Relaxed structures: MgMo on amorphous HfO2

The learned potential PET-MAD made the oxide and the electrode by melting and quenching. DFT then relaxed the atoms toward forces of 0.1 eV/Å.

A periodic stack of oxide and electrode (Hf42Mg31Mo31O84), relaxed in r2SCAN:
188
Lattice="10.5 0 0 0 10.5 0 0 0 26.0725" pbc="T T T"
O 9.713 0.475 0.029
O 6.867 1.128 0.035
Hf 8.26 5.776 0.148
O 4.129 3.849 0.15
Hf 2.929 2.172 0.267
O 1.401 6.208 0.383
Hf 6.288 3.13 0.678
Hf 5.345 0.067 0.839
O 8.272 3.763 0.82
Hf 5.654 7.164 0.876
O 1.312 8.771 0.882
O 4.164 8.853 0.986
O 6.766 9.066 1.106
O 3.817 6.386 1.239
O 9.342 8.482 1.196
O 2.104 0.791 1.544
O 4.701 1.932 1.639
Hf 10.317 3.705 1.619
O 9.747 5.635 1.556
Hf 0.135 10.273 1.719
O 1.964 3.426 1.903
O 7.339 6.518 1.919
Hf 0.436 7.192 2.096
O 5.634 4.45 2.245
Hf 3.655 4.681 2.257
O 10.337 1.823 2.4
O 7.052 2.392 2.692
O 8.719 10.361 2.745
Hf 7.805 8.465 2.825
O 5.441 10.422 2.871
O 2.218 7.799 3.064
O 5.515 7.863 3.212
Hf 3.873 9.055 3.226
Hf 2.016 1.693 3.44
Hf 7.266 4.698 3.462
O 9.524 7.642 3.611
O 9.137 3.739 3.69
O 0.944 5.622 3.694
O 0.932 10.299 3.741
Hf 8.666 1.599 3.752
Hf 5.361 1.817 3.801
O 3.617 3.044 3.857
O 3.811 5.588 4.056
O 3.514 0.437 4.287
O 7.281 6.343 4.53
O 6.04 3.793 4.745
Hf 2.265 6.78 4.844
O 7.505 8.829 4.803
O 6.932 1.137 4.928
O 0.92 2.444 4.861
O 3.725 8.268 5.133
Hf 0.329 4.266 5.237
Hf 5.779 7.559 5.403
O 9.343 0.687 5.45
Hf 8.969 7.269 5.62
O 0.713 7.845 5.627
Hf 4.243 4.223 5.661
Hf 0.42 9.872 5.662
O 9.281 5.345 5.92
O 2.162 5.013 6.05
O 4.567 2.111 6.147
Hf 7.618 10.278 6.294
O 5.077 5.928 6.365
O 5.589 9.488 6.391
Hf 3.984 0.22 6.452
O 1.948 0.074 6.706
O 9.281 9.045 6.736
O 7.275 7.374 6.918
Mg 5.992 2.299 7.836
Mo 9.23 4.386 7.845
Mg 6.515 5.712 7.833
Mg 1.594 5.033 8.121
Mg 1.517 0.722 8.579
Mg 8.343 8.141 8.553
Mg 5.722 9.613 8.862
Mg 8.758 1.3 8.961
Mo 9.474 5.772 9.643
Mg 4.705 4.281 9.774
Mo 7.612 3.713 9.9
Mg 0.115 3.216 9.984
Mg 3.788 7.037 10.017
Mg 0.563 8.459 10.179
Mo 6.747 6.067 10.731
Mg 3.268 9.95 10.68
Mg 5.893 1.333 10.942
Mg 2.903 2.39 10.901
Mg 8.086 9.885 11.011
Mo 0.459 0.688 11.19
Mg 1.333 5.713 11.428
Mo 8.843 7.207 11.583
Mo 5.68 8.251 11.736
Mo 8.68 2.153 11.858
Mo 6.234 3.714 12.328
Mo 9.191 4.598 12.376
Mo 4.138 5.435 12.532
Mo 0.897 3.098 12.738
Mg 2.438 8.262 12.951
Mo 10.044 9.774 13.048
Mo 2.04 0.728 13.222
Mo 4.775 10.302 13.178
Mo 6.991 5.884 13.274
Mo 4.126 2.497 13.496
Mo 7.572 8.527 13.556
Mo 7.231 0.623 13.687
Mo 5.002 7.373 14.025
Mo 9.89 1.61 14.113
Mo 2.148 4.829 14.127
Mg 10.247 6.994 14.135
Mo 7.402 2.984 14.499
Mg 4.919 4.646 15.243
Mo 2.344 2.507 15.273
Mg 9.924 4.338 15.36
Mo 1 9.848 15.37
Mo 5.283 1.632 15.499
Mo 6.058 9.234 15.545
Mo 3.488 10.333 15.482
Mo 9.1 9.338 15.562
Mo 7.661 6.715 15.789
Mg 2.666 7.442 15.844
Mg 7.682 0.965 16.657
Mg 0.068 1.721 16.946
Mg 7.182 4.014 17.118
Mg 2.207 4.701 17.108
Mg 10.365 7.23 17.085
Mg 5.232 6.924 17.292
Mo 7.577 8.506 17.46
Mg 3.993 2.446 18.032
Mg 5.15 10.04 17.971
Mg 2.043 10.45 18.026
O 10.317 6.442 18.927
O 7.351 4.389 19.031
Hf 8.23 6.253 19.04
Mg 9.359 10.071 19.052
O 2.894 1.192 19.368
O 8.194 8.317 19.619
Hf 1.185 2.417 19.946
O 4.891 2.821 19.935
O 5.223 10.009 20
O 1.534 4.374 20.172
O 6.317 6.385 20.311
Hf 6.369 8.38 20.501
O 9.886 2.471 20.607
Hf 6.028 4.365 20.557
Hf 0.57 6.185 20.748
Hf 4.333 1.058 20.884
O 9.021 10.492 21.003
O 9.084 5.939 21.16
O 2.608 6.354 21.372
O 2.34 2.336 21.708
O 7.474 3.662 21.686
O 0.602 8.058 21.726
O 2.822 9.953 21.697
Hf 8.448 1.766 21.823
O 6.479 1.198 21.884
Hf 2.656 4.34 22.024
O 4.869 8.013 22.22
O 7.568 8.448 22.218
O 4.672 4.527 22.263
Hf 2.805 8.061 22.441
Hf 9.62 9.231 22.439
O 0.626 5.005 22.616
Hf 8.662 4.916 22.793
O 4.303 1.25 22.93
O 0.372 0.332 23.157
O 9.334 3.04 23.321
Hf 2.529 0.475 23.445
O 6.846 5.733 23.407
Hf 6.308 7.738 23.641
O 8.299 0.764 23.763
Hf 6.089 1.105 23.917
O 2.827 4.393 24.074
O 1.98 6.957 24.078
O 9.308 8.698 24.303
O 2.828 9.211 24.278
Hf 4.958 4.781 24.359
Hf 10.155 1.683 24.549
O 6.049 3.054 24.573
Hf 1.006 5.272 24.643
O 9.454 5.639 24.597
O 6.262 9.627 24.578
O 1.706 1.73 24.809
O 4.701 6.917 24.908
O 4.18 0.901 25.395
O 7.317 7.456 25.481
Hf 8.206 9.549 25.641
O 0.274 3.49 25.763
Hf 2.691 7.754 25.867
O 6.298 5.179 26.001

A periodic stack of oxide and electrode (Hf42Mg31Mo31O84), relaxed in r2SCAN:
188
Lattice="10.5 0 0 0 10.5 0 0 0 26.116" pbc="T T T"
Hf 0.664 4.277 0.005
O 5.207 4.283 0.153
O 0.422 9.409 0.185
Hf 1 0.789 0.251
O 9.226 0.965 0.539
O 7.405 6.016 0.534
Hf 4.207 6.17 0.566
Hf 7.688 4.102 0.738
O 2.752 7.703 0.821
O 9.082 7.891 0.759
O 7.107 9.598 0.784
O 5.279 1.798 1.243
Hf 0.69 7.685 1.219
Hf 3.624 3.255 1.28
O 9.592 3.718 1.492
O 5.266 7.589 1.696
Hf 7.295 7.762 1.675
O 2.369 10.339 1.738
O 1.67 3.877 1.89
Hf 3.97 9.186 1.964
O 0.661 1.411 2.215
O 4.093 5.106 2.293
Hf 9.193 1.796 2.449
O 7.376 3.162 2.538
O 0.433 6.324 2.735
O 0.307 8.818 2.969
O 7.631 0.687 3.092
Hf 5.871 1.838 3.196
O 3.967 2.75 3.241
O 4.979 10.422 3.181
O 7.218 5.969 3.36
O 7.976 8.364 3.483
Hf 1.31 10.476 3.508
Hf 0.733 4.461 3.645
O 3.156 8.693 3.857
O 9.553 3.109 4.034
Hf 4.208 4.604 4.248
O 9.921 0.548 4.298
Hf 9.988 7.496 4.346
Hf 7.965 4.381 4.483
O 6.004 3.575 4.626
O 2.352 5.394 4.553
O 9.726 5.508 4.726
O 2.651 0.671 4.85
Hf 7.833 10.127 4.849
O 4.807 6.467 4.864
Hf 6.748 7.133 4.957
O 6.164 1.029 5.151
Hf 4.415 10.135 5.217
O 1.187 3.078 5.26
Hf 2.839 7.297 5.367
O 6.159 9.019 5.39
O 0.978 7.886 5.509
O 8.72 8.367 5.768
Hf 9.884 2.035 5.907
O 7.378 5.67 6.06
O 8.043 3.133 6.185
O 3.991 3.592 6.173
O 8.531 0.502 6.538
Hf 2.489 2.09 6.478
Hf 5.805 2.55 6.52
O 3.704 8.724 6.49
O 0.841 0.905 6.761
O 4.337 1.023 6.803
Mg 9.281 9.325 7.48
Mg 7.949 4.668 7.746
Mg 3.908 4.623 8.041
Mg 4.458 7.822 8.105
Mg 8.286 1.481 8.597
Mg 0.566 4.022 8.731
Mg 1.708 9.04 8.693
Mg 4.34 0.514 8.775
Mo 0.733 1.205 8.822
Mg 2.198 6.39 9.586
Mg 6.1 3.178 9.705
Mg 9.455 7.024 9.675
Mo 2.885 2.65 10.044
Mg 6.854 9.378 10.183
Mo 9.939 10.062 10.171
Mg 5.894 6.425 10.386
Mo 8.995 4.055 10.695
Mo 3.964 8.712 10.691
Mo 2.332 0.304 10.833
Mo 0.149 2.142 11.204
Mg 5.028 1.113 11.524
Mo 8.246 1.14 11.488
Mo 1.681 4.293 11.479
Mo 1.104 8.549 11.602
Mo 0.03 6.129 12.126
Mg 4.577 4.528 12.211
Mo 2.968 6.912 12.176
Mg 8.794 8.554 12.314
Mg 7.696 5.742 12.757
Mo 2.847 2.271 12.982
Mo 9.622 3.661 12.986
Mo 5.663 7.71 13.132
Mo 3.684 9.366 13.161
Mo 6.618 10.174 13.284
Mg 6.813 2.706 13.464
Mo 1.46 0.155 13.603
Mo 9.323 0.903 13.65
Mo 2.065 5.205 13.935
Mo 0.915 8.13 14.161
Mo 0.906 2.796 14.544
Mo 4.644 0.872 14.57
Mo 10.218 5.97 14.571
Mo 3.968 3.738 14.97
Mo 3.549 6.948 15.047
Mg 8.447 8.288 15.066
Mo 5.571 8.653 15.388
Mo 7.376 0.531 15.542
Mg 6.195 5.668 15.516
Mo 2.89 9.429 15.732
Mg 8.791 3.171 15.825
Mo 2.663 1.791 16.026
Mo 5.728 2.522 16.12
Mg 10.489 0.1 16.166
Mg 1.533 4.635 16.618
Mg 1.088 7.572 17.089
Mg 5.091 0.205 17.477
Mg 4.165 7.822 17.888
Mg 7.878 9.136 17.858
Mg 3.874 3.339 18.229
Mg 2.399 10.486 18.189
Mg 7.605 1.747 18.308
Mg 0.581 2.407 18.281
O 3.511 5.271 19.199
O 1.032 7.253 19.232
O 0.921 0.581 19.452
Hf 1.603 5.389 19.599
O 8.948 8.576 19.7
O 4.548 7.805 19.945
O 3.815 2.698 20.125
O 0.989 3.317 20.149
Hf 0.507 9.119 20.09
O 7.535 1.665 20.326
Hf 4.957 5.84 20.511
O 6.062 4.058 20.584
Hf 2.282 1.57 20.702
Hf 7.922 10.199 20.82
Hf 5.55 2.006 20.975
O 9.335 5.039 20.975
Hf 4.117 9.441 21.05
O 5.854 10.419 21.005
O 6.819 6.321 21.234
Hf 8.838 7.095 21.246
O 2.039 9.598 21.521
O 9.863 10.23 21.588
O 1.777 5.335 21.672
O 0.108 7.822 21.728
Hf 7.545 4.388 22.006
O 3.805 1.088 22.115
Hf 0.319 3.897 22.089
O 7.543 8.534 22.058
O 4.28 6.154 22.275
O 1.428 2.184 22.5
O 6.41 2.698 22.691
O 9.056 3.08 22.82
O 4.735 8.831 23.027
O 8.532 6.148 23.079
Hf 6.253 7.274 23.21
Hf 0.527 9.318 23.154
O 6.401 5.135 23.62
Hf 2.647 5.686 23.557
O 3.639 3.747 23.692
O 2.031 7.651 23.829
Hf 2.919 1.777 23.878
O 0.922 4.647 23.924
O 10.074 0.297 24.277
O 9.763 8.218 24.268
Hf 5.517 3.492 24.35
O 2.2 10.369 24.38
O 4.839 1.515 24.549
Hf 8.945 2.027 24.548
O 7.574 0.369 24.564
Hf 3.533 8.738 24.601
O 4.498 6.891 24.791
O 7.265 7.855 24.807
Hf 8.862 6.483 25.033
O 0.316 2.449 25.293
O 8.995 4.366 25.276
O 7.132 2.619 25.543
Hf 8.838 9.554 25.553
Hf 6.038 0.595 25.895
O 2.674 5.043 25.902
O 2.667 2.087 26.023
O 0.2 6.23 26.019
O 4.511 9.728 26.109

A periodic stack of oxide and electrode (Hf42Mg31Mo31O84), relaxed in r2SCAN:
188
Lattice="10.5 0 0 0 10.5 0 0 0 25.714" pbc="T T T"
Hf 3.281 9.177 0.135
Hf 8.103 9.372 0.085
O 9.686 8.06 0.326
Hf 5.273 6.553 0.585
O 0.922 4.849 0.703
O 1.924 0.009 0.963
O 4.409 2.859 1.041
O 6.957 5.408 1.064
O 7.001 0.591 1.224
O 6.665 8.286 1.194
O 4.506 0.092 1.404
O 10.415 1.841 1.483
O 3.737 5.559 1.56
O 1.283 7.324 1.555
O 3.985 8.034 1.618
O 8.926 3.776 1.698
O 8.976 9.833 1.979
Hf 0.677 3.614 2.273
Hf 8.537 1.489 2.44
Hf 10.137 8.213 2.371
Hf 6.128 9.6 2.618
Hf 3.741 3.73 2.757
Hf 7.558 4.816 2.938
Hf 2.986 0.418 2.959
O 2.19 2.316 2.974
O 9.126 6.555 3.014
Hf 2.779 6.999 2.99
O 5.537 4.681 3.268
O 1.951 5.054 3.281
O 1.851 9.172 3.298
O 7.465 2.88 3.592
O 7.15 0.467 3.771
O 4.515 9.753 3.862
O 9.642 0.964 3.991
O 4.519 2 4.015
O 10.375 3.767 4.209
O 4.428 7.047 4.193
O 6.981 8.49 4.239
O 9.89 8.678 4.393
O 7.296 5.714 4.754
O 1.687 7.108 4.818
O 2.241 0.632 4.942
O 3.491 4.296 5.132
Hf 8.746 7.012 5.079
Hf 6.282 1.868 5.152
Hf 1.237 5.08 5.242
Hf 5.288 5.383 5.208
Hf 1.438 9.235 5.299
Hf 8.383 10.021 5.262
Hf 5.083 8.622 5.512
Hf 10.171 2.101 5.589
Hf 3.195 2.273 5.755
O 6.164 3.721 6.028
O 10.046 5.863 6.041
O 8.223 1.51 6.073
O 1.381 3.168 6.085
O 6.361 10.187 6.127
O 10.447 10.447 6.189
O 3.235 9.072 6.34
O 8.441 8.382 6.511
O 5.27 6.876 6.614
O 4.811 1.603 6.716
Mg 9.537 5.027 7.931
Mg 6.166 0.405 7.978
Mo 6.772 3.923 7.999
Mg 0.119 0.321 8.14
Mo 8.482 2.331 8.128
Mo 1.31 2.903 8.233
Mg 3.194 9.86 8.248
Mg 4.321 6.387 8.3
Mg 8.759 8.329 8.42
Mo 4.1 2.211 8.717
Mo 7.068 6.114 9.339
Mg 1.558 5.749 9.618
Mg 0.807 8.566 9.929
Mo 10.116 2.466 10.063
Mo 5.131 4.232 10.148
Mo 6.942 1.983 10.215
Mg 6.661 8.951 10.332
Mo 1.806 0.763 10.397
Mo 2.483 3.141 10.37
Mo 8.109 4.33 10.626
Mo 9.187 0.048 10.662
Mg 3.736 8.102 10.714
Mo 4.633 0.889 10.844
Mo 8.955 6.936 11.027
Mo 3.801 5.248 11.939
Mo 6.192 6.424 11.919
Mg 0.273 4.596 11.962
Mo 6.053 3.198 12.33
Mo 8.834 2.376 12.411
Mo 1.31 7.239 12.438
Mo 7.202 0.459 12.477
Mo 0.835 1.573 12.53
Mo 0.05 9.492 12.459
Mo 3.369 2.577 12.651
Mo 5.502 8.884 12.807
Mg 2.847 9.975 12.8
Mo 8.282 8.387 13.019
Mo 7.97 4.97 13.241
Mo 3.745 7.223 13.539
Mo 5.069 1.135 13.809
Mo 9.877 6.628 13.969
Mg 2.075 5.105 14.338
Mg 4.982 4.441 14.574
Mg 9.532 0.513 14.686
Mg 10.189 3.577 14.678
Mg 6.431 7.106 14.787
Mg 7.347 2.545 14.999
Mg 2.315 1.353 15.133
Mg 1.465 8.539 15.071
Mo 4.484 9.344 15.171
Mo 6.778 10.097 15.164
Mg 8.941 8.41 16.036
Mg 8.187 5.329 16.17
Mg 3.835 6.716 16.496
Mg 4.963 1.486 16.616
Mg 0.571 6.29 17.045
Mg 6.105 8.566 17.43
Mg 3.034 9.804 17.354
Mg 2.737 3.732 17.465
Mg 7.787 0.57 17.648
Mg 9.912 3.125 17.644
Mg 5.87 4.175 18.015
O 0.297 7.137 18.861
Hf 0.789 9.063 19.249
O 2.782 9.225 19.192
O 6.117 8.675 19.447
O 4.393 0.78 19.51
O 9.282 2.827 19.463
O 2.936 3.582 19.512
O 7.548 0.681 19.741
O 6.48 3.275 19.716
O 9.396 9.54 19.73
O 0.901 0.71 19.826
O 8.392 5.638 19.791
Hf 6.477 6.58 20.056
Hf 2.684 1.704 20.223
O 4.256 7.036 20.19
Hf 9.516 1.083 20.467
Hf 3.147 5.363 20.472
Hf 4.316 9.088 20.478
Hf 5.858 1.595 20.645
Hf 10.109 6.51 20.655
Hf 7.677 9.183 20.829
Hf 8.097 3.867 20.852
O 1.224 5.344 21.155
O 1.033 8.234 21.172
O 5.838 10.207 21.632
O 2.848 0.067 21.658
O 4.209 2.218 21.667
O 6.708 5.293 21.7
O 9.052 7.718 21.845
O 9.401 2.506 21.963
O 1.686 2.582 22.037
O 6.476 7.783 22.005
O 8.612 0.105 22.126
O 3.978 4.915 22.109
O 9.372 5.083 22.136
O 6.847 2.643 22.314
O 3.875 8.464 22.436
Hf 1.989 8.996 22.741
Hf 0.482 3.976 22.882
Hf 7.95 6.546 23.103
Hf 5.429 4.185 23.194
Hf 3.038 1.526 23.251
Hf 5.689 9.046 23.474
Hf 8.283 1.565 23.583
O 1.463 0.151 23.811
O 7.002 5.068 24.143
O 1.542 5.19 24.051
O 4.518 2.637 24.197
O 7.416 8.098 24.307
O 6.752 0.118 24.365
O 9.697 3.035 24.393
O 4.14 0.053 24.472
O 9.351 5.875 24.648
O 1.903 8.093 24.614
O 1.949 2.507 24.824
O 9.338 0.356 24.947
O 4.573 5.235 24.867
O 4.77 8.013 24.935
O 7.171 2.599 25.148
Hf 0.623 6.58 25.408
Hf 0.652 1.082 25.508
Hf 8.314 4.285 25.499
Hf 2.94 4.156 25.631
Hf 5.459 1.411 25.694
